Relaxed surfaces of N3Be12C9B3Si8Ge (P31m)

Miller indices refer to the conventional cell with roughly a = 5.4 Å, c = 25.2 Å. A slab's termination, or an adsorbate's site, needn't be the most stable one. Unless it was free, the lattice is the bulk crystal's, which may come from another functional.

A (0001) slab (6 B, 24 Be, 18 C, 2 Ge, 6 N and 16 Si atoms), relaxed in r2SCAN with the first 42 atoms held:
72
Lattice="5.3785 0 0 -2.6893 4.658 0 0 0 37.7738" pbc="T T F"
C 0 0 12.917
C 2.689 1.553 12.917
C 0 3.105 12.917
Si 1.793 0 13.527
Si -0.896 1.553 13.527
Si 1.793 3.105 13.527
C 1.793 0 15.43
C -0.896 1.553 15.43
C 1.793 3.105 15.43
Si 0 0 16.046
Si 2.689 1.553 16.046
Si 0 3.105 16.046
N 0 0 17.794
N 2.689 1.553 17.794
N 0 3.105 17.794
Be 1.793 0 18.182
Be -0.897 1.553 18.182
Be 1.793 3.105 18.182
Be 0 0 19.482
Be 2.689 1.553 19.482
Be 0 3.105 19.482
C 1.793 0 20.097
C -0.897 1.553 20.097
C 1.793 3.105 20.097
Be 3.585 0 20.713
Be 0.897 1.553 20.713
Be -1.793 3.105 20.713
Be 1.791 0 21.948
Be -0.896 1.551 21.948
Be 1.794 3.107 21.948
B 3.612 0 22.715
B 0.883 1.53 22.715
B -1.806 3.128 22.715
Si 0 0 23.562
Ge 2.689 1.553 23.607
Ge 0 3.105 23.607
C 0 0 25.505
C 2.689 1.553 25.594
C 0 3.105 25.594
Si 3.596 0 26.168
Si 0.892 1.544 26.168
Si -1.798 3.114 26.168
Be 0 0 7.075
Be 2.689 1.553 7.075
Be 0 3.105 7.075
C 3.586 0 7.532
C 0.896 1.553 7.532
C -1.793 3.105 7.532
Be 1.793 0 8.159
Be -0.896 1.553 8.159
Be 1.793 3.105 8.159
Be 3.586 0 9.45
Be 0.896 1.553 9.45
Be -1.793 3.105 9.45
B 1.793 0 10.187
B -0.896 1.553 10.187
B 1.793 3.105 10.187
Si 0 0 11.02
Si 2.689 1.553 11.02
Si 0 3.105 11.02
C 3.592 0 28.062
C 0.893 1.547 28.062
C -1.796 3.111 28.062
Si 0 0 28.704
Si 2.689 1.553 28.693
Si 0 3.105 28.693
N 0 0 30.462
N 2.689 1.553 30.453
N 0 3.105 30.453
Be 3.585 0 30.632
Be 0.897 1.553 30.632
Be -1.793 3.105 30.632
